Relaxed point defects in Hf2TeAs (P63/mmc)

Each is one defect in a periodic cell, named by the atoms that it adds and removes. Nearby atoms may have rearranged, and its site needn't be the most stable one. Unless it was free, the lattice is the bulk crystal's, which may come from another functional.

One interstitial O atom (As14Hf28OTe14), relaxed in r2SCAN with the lattice free:
57
Lattice="7.9557 6.8899 0 1.9889 -10.3348 0 0 0 -12.9581" pbc="T T T"
As 7.981 -0.008 -12.224
Hf 8.007 -4.748 -11.675
Hf 4.118 -4.505 -11.675
Hf 2.014 -1.156 -11.731
Hf 3.863 2.34 -11.675
Hf 2.218 -8.173 -11.633
Hf 5.78 -1.269 -11.633
Hf 7.99 2.529 -11.633
Te 2.065 -5.707 -9.745
Te 5.992 -5.749 -9.689
Te 7.993 -2.369 -9.745
Te 3.956 -2.317 -9.681
Te 2.049 1.106 -9.681
Te 5.93 1.163 -9.745
Te 7.993 4.633 -9.681
Hf 1.922 -7.934 -7.805
Hf 6.135 -1.132 -7.805
Hf 7.931 2.153 -7.805
Hf 3.949 -4.633 -7.736
Hf 7.981 -4.538 -7.736
Hf 2.014 -1.156 -7.728
Hf 4.058 2.258 -7.736
As 2.05 -10.227 -6.551
As 1.896 -3.479 -6.551
As 4.085 -0.097 -6.551
As 4.019 -6.949 -6.502
As 5.94 -3.441 -6.502
As 6.028 3.476 -6.502
As 7.981 -0.008 -6.32
Hf 2.084 -5.714 -5.201
Hf 5.992 -5.749 -5.197
Hf 3.891 -2.378 -5.24
Hf 7.976 -2.383 -5.201
Hf 2.134 1.08 -5.24
Hf 5.927 1.184 -5.201
Hf 7.974 4.72 -5.24
Te 2.177 -8.131 -3.418
Te 5.837 -1.254 -3.418
Te 7.973 2.472 -3.418
Te 3.964 -4.627 -3.212
Te 7.978 -4.554 -3.212
Te 2.014 -1.156 -3.217
Te 4.046 2.268 -3.212
O 7.981 -0.008 -2.026
Hf 1.666 -5.918 -1.276
Hf 5.992 -5.749 -1.29
Hf 4.065 -2.271 -1.265
Hf 8.009 -1.919 -1.276
Hf 6.312 0.923 -1.276
Hf 1.955 1.178 -1.265
Hf 7.979 4.515 -1.265
As 3.918 -6.768 -0.085
As 2.092 -3.515 -0.078
As 9.877 -3.489 -0.078
As 6.147 -3.444 -0.085
As 4.018 0.091 -0.078
As 5.922 3.299 -0.085
